Relaxed crystal structures

Ca2La2O5 (Cmce), relaxed in HSE06:
{"group": "Cmce", "cell": {"a": 11.62, "b": 6.707, "c": 6.808}, "sites": [["Ca", "8d", 0.209, 0, 0], ["La", "8f", 0, 0.1666, 0.6674], ["O", "4a", 0, 0, 0], ["O", "16g", 0.1353, 0.1578, 0.3553]]}

Ba2La2O5 (Cmce), relaxed in HSE06:
{"group": "Cmce", "cell": {"a": 12.907, "b": 6.936, "c": 6.947}, "sites": [["Ba", "8d", 0.2054, 0, 0], ["La", "8f", 0, 0.1697, 0.6687], ["O", "4a", 0, 0, 0], ["O", "16g", 0.1224, 0.1586, 0.3463]]}

Ra2La2O5 (Cmce), relaxed in HSE06:
{"group": "Cmce", "cell": {"a": 13.302, "b": 6.986, "c": 7.001}, "sites": [["Ra", "8d", 0.2032, 0, 0], ["La", "8f", 0, 0.17, 0.6692], ["O", "4a", 0, 0, 0], ["O", "16g", 0.1186, 0.1591, 0.3444]]}

Sr2Sc2O5 (Cmce), relaxed in HSE06:
{"group": "Cmce", "cell": {"a": 11.953, "b": 6.186, "c": 6.158}, "sites": [["Sr", "8d", 0.2016, 0, 0], ["Sc", "8f", 0, 0.1778, 0.6753], ["O", "4a", 0, 0, 0], ["O", "16g", 0.1186, 0.1575, 0.3458]]}

Ba2La2O5 (P21/c), relaxed in HSE06:
{"group": "P2_1/c", "cell": {"a": 7.299, "b": 7.153, "c": 7.074, "beta": 118}, "sites": [["Ba", "4e", 0.4294, 0.0537, 0.2069], ["La", "4e", 0.0283, 0.685, 0.2015], ["O", "2a", 0, 0, 0], ["O", "4e", 0.1751, 0.1201, 0.6837], ["O", "4e", 0.3542, 0.7191, 0.9239]]}
